Relaxed structures: GaAs/Al0.4375Ga0.5625As0.0625P0.9375 on GaAs(001)

Each layer is strained to the substrate's lattice, and an alloy is one quasirandom cell.

Bulk Al0.4375Ga0.5625As0.0625P0.9375, strained in its (001) plane (7 Al, 1 As, 9 Ga and 15 P atoms), relaxed in r2SCAN+rVV10:
32
Lattice="7.9917 0 0 0 7.9917 0 0 0 10.5554" pbc="T T T"
Ga 3.998 3.991 0.645
Al 3.998 0.006 0.65
Ga 7.989 3.999 0.657
Al 7.989 7.991 0.659
P 2.005 0.007 1.967
P 5.987 0.005 1.967
P 2.007 3.99 1.971
P 5.985 3.991 1.97
Al 2.002 2 3.298
Al 5.991 1.999 3.3
Al 2.039 5.992 3.262
Ga 5.947 5.991 3.265
P 0.001 1.998 4.614
P 3.996 2 4.614
P 3.994 5.993 4.618
As 7.99 5.992 4.617
Ga 3.998 0.002 5.94
Ga 3.998 3.996 5.939
Al 0 0.041 5.971
Ga 7.991 3.954 5.973
P 2.005 0.005 7.27
P 5.988 0.007 7.267
P 2.006 3.99 7.27
P 5.988 3.988 7.268
Al 2.007 2.001 8.587
Ga 5.984 2.001 8.587
Ga 2 5.99 8.576
Ga 5.993 5.99 8.576
P 3.997 1.999 9.896
P 7.989 1.999 9.895
P 0 5.993 9.896
P 3.997 5.992 9.897

A superlattice of the two layers (12 Al, 26 As, 36 Ga and 22 P atoms), relaxed in r2SCAN:
96
Lattice="7.9917 0 0 0 7.9917 0 0 0 32.7861" pbc="T T T"
Ga 3.997 0.004 0.7
Ga 7.99 0.045 0.735
Ga 3.997 3.992 0.701
Ga 7.99 3.952 0.737
As 2.006 0.009 2.129
As 5.985 0.01 2.13
As 2.006 3.988 2.13
As 5.984 3.987 2.131
Ga 2.008 1.998 3.548
Ga 5.983 1.998 3.549
Ga 1.999 5.994 3.531
Ga 5.993 5.994 3.531
As 0 1.998 4.948
As 0 5.994 4.944
As 3.996 5.994 4.947
As 3.995 1.998 4.967
Ga 0 3.997 6.36
Ga 3.996 4 6.367
Ga 0 7.991 6.36
Ga 3.996 7.988 6.367
As 1.996 3.998 7.775
As 5.995 3.997 7.775
As 1.997 7.99 7.775
As 5.995 7.99 7.775
Ga 1.998 1.998 9.186
Ga 5.994 1.998 9.186
Ga 1.997 5.994 9.188
Ga 5.995 5.994 9.188
As 0 1.998 10.598
As 3.996 1.998 10.598
As 0 5.994 10.598
As 3.996 5.994 10.599
Ga 3.996 0 12.012
Ga 0 3.997 12.008
Ga 3.996 3.996 12.01
Ga 0 7.991 12.009
As 1.996 3.997 13.419
As 5.996 3.997 13.418
As 1.996 7.99 13.423
As 5.996 7.99 13.422
Ga 1.993 2.001 14.831
Ga 5.998 2.001 14.829
Ga 1.997 5.99 14.836
Ga 5.995 5.99 14.836
As 3.997 1.994 16.229
As 3.996 5.997 16.247
As 7.99 1.995 16.251
As 0 5.997 16.252
Ga 3.997 3.986 17.64
Al 3.997 0.009 17.652
Ga 7.991 3.997 17.661
Al -0.001 7.991 17.67
P 2.007 0.01 18.973
P 5.985 0.009 18.97
P 2.009 3.986 18.973
P 5.983 3.988 18.971
Al 2.002 2.001 20.303
Al 5.99 2 20.304
Al 2.042 5.99 20.261
Ga 5.947 5.989 20.268
P 0 1.997 21.614
P 3.996 2 21.616
As 0.001 5.994 21.616
P 3.994 5.993 21.619
Ga 3.997 0.001 22.941
Ga 3.997 3.995 22.941
Al 0 0.041 22.972
Ga -0.001 3.955 22.97
P 2.005 0.005 24.27
P 5.987 0.006 24.267
P 2.004 3.989 24.27
P 5.988 3.988 24.267
Al 2.005 2 25.586
Ga 5.986 2 25.585
Ga 1.999 5.99 25.576
Ga 5.993 5.99 25.576
P 3.997 1.999 26.893
P 7.99 1.997 26.893
P 0 5.994 26.894
P 3.996 5.992 26.895
Al 3.998 0.006 28.201
Ga 3.998 3.991 28.199
Ga 7.99 3.998 28.208
Al 7.989 7.99 28.211
P 2.005 0.009 29.515
P 5.987 0.006 29.516
P 2.005 3.989 29.523
P 5.987 3.991 29.522
Al 2 1.998 30.846
Al 5.991 1.997 30.848
Al 2.043 5.995 30.807
Ga 5.948 5.993 30.816
P 0 2 32.157
P 3.995 2 32.158
As 0.002 5.993 32.165
P 3.994 5.993 32.166
